Relaxed surfaces of NaSr3 (Pm-3m)

Miller indices refer to the conventional cell with roughly a = 6.0 Å. A slab's termination, or an adsorbate's site, needn't be the most stable one. Unless it was free, the lattice is the bulk crystal's, which may come from another functional.

A (111) slab (3 Na and 9 Sr atoms, net moment 0.1 μB), relaxed in r2SCAN:
12
Lattice="8.4014 0 0 4.2007 7.2759 0 0 0 22.2597" pbc="T T F"
Sr 6.311 3.644 7.739
Sr 10.492 3.644 7.739
Sr 8.401 7.265 7.739
Na 0 0 7.784
Sr 2.1 1.213 11.13
Sr 6.301 1.213 11.13
Sr 4.201 4.851 11.13
Na 8.401 4.851 11.13
Na 4.201 2.425 14.476
Sr 8.401 2.437 14.521
Sr 6.311 6.058 14.521
Sr 10.492 6.058 14.521

A (100) slab (3 Na and 9 Sr atoms, net moment 1.2 μB), relaxed in r2SCAN with the first 4 atoms held:
12
Lattice="5.9407 0 0 0 5.9407 0 0 0 30.2518" pbc="T T F"
Sr 2.97 0 13.641
Sr 0 2.97 13.641
Na 0 0 16.611
Sr 2.97 2.97 16.611
Sr 2.97 0 7.728
Sr 0 2.97 7.728
Na 0 0 10.649
Sr 2.97 2.97 10.679
Sr 2.97 0 19.619
Sr 0 2.97 19.619
Na 0 0 22.406
Sr 2.97 2.97 22.63

A (221) slab (6 Na and 18 Sr atoms, net moment 1.5 μB), relaxed in r2SCAN with the first 8 atoms held:
24
Lattice="8.4014 0 0 4.2007 12.6021 0 0 0 26.2913" pbc="T T F"
Sr 2.1 0.7 11.66
Sr 6.301 0.7 11.66
Na 4.201 9.802 12.651
Sr 8.401 9.802 12.651
Sr 2.1 6.301 13.641
Sr 6.301 6.301 13.641
Sr 4.201 2.8 14.631
Na 8.401 2.8 14.631
Sr 2.099 2.445 7.908
Sr 6.302 2.445 7.908
Sr 4.201 11.254 8.701
Na 8.401 11.314 8.788
Sr 6.287 7.583 9.578
Sr 10.516 7.583 9.578
Na 4.201 4.264 10.808
Sr 8.401 4.203 10.931
Sr 6.298 11.871 15.542
Sr 10.505 11.871 15.542
Na 8.401 8.305 16.522
Sr 4.201 8.458 16.608
Sr 2.085 4.842 17.574
Sr 6.317 4.842 17.574
Na 4.201 1.449 18.342
Sr 8.401 1.262 18.453

A (211) slab (10 Na and 30 Sr atoms, net moment 1.7 μB), relaxed in r2SCAN:
40
Lattice="8.4014 0 0 0 20.5792 0 0 0 27.5264" pbc="T T F"
Sr 2.109 20.473 7.821
Sr 6.292 20.473 7.821
Sr 4.201 3.369 8.843
Na 0 3.294 8.953
Sr 4.201 13.12 9.127
Na 0 13.643 9.116
Sr 2.119 16.936 10.028
Sr 6.282 16.936 10.028
Sr 2.093 6.835 10.124
Sr 6.309 6.835 10.124
Sr 0 10.324 11.285
Sr 0 20.407 11.322
Na 4.201 20.446 11.306
Na 4.201 10.162 11.587
Sr 2.085 3.369 12.466
Sr 6.316 3.369 12.466
Sr 2.094 13.7 12.6
Sr 6.307 13.7 12.6
Na 0 6.86 13.763
Sr 4.201 6.86 13.763
Na 0 17.149 13.763
Sr 4.201 17.149 13.763
Sr 2.094 0.02 14.926
Sr 6.307 0.02 14.926
Sr 2.085 10.351 15.06
Sr 6.316 10.351 15.06
Na 4.201 3.557 15.939
Sr 0 3.396 16.241
Sr 0 13.892 16.205
Na 4.201 13.853 16.221
Sr 2.093 6.884 17.402
Sr 6.309 6.884 17.402
Sr 2.119 17.363 17.498
Sr 6.282 17.363 17.498
Na 0 0.076 18.41
Sr 4.201 0.6 18.399
Na 0 10.426 18.573
Sr 4.201 10.351 18.684
Sr 2.109 13.825 19.706
Sr 6.292 13.825 19.706
